Relaxed surfaces of Zr3C2Au2 (R-3m)

Miller indices refer to the conventional cell with roughly a = 3.3 Å, c = 35.1 Å. A slab's termination, or an adsorbate's site, needn't be the most stable one. Unless it was free, the lattice is the bulk crystal's, which may come from another functional.

A (0001) slab (2 Au, 2 C and 3 Zr atoms), relaxed in r2SCAN:
7
Lattice="3.3721 0 0 -1.686 2.9203 0 0 0 24.4554" pbc="T T F"
Au 0 0 7.547
Zr 0 1.947 9.662
C 1.686 0.973 10.814
Zr 0 0 12.228
C 0 1.947 13.641
Zr 1.686 0.973 14.794
Au 0 0 16.908
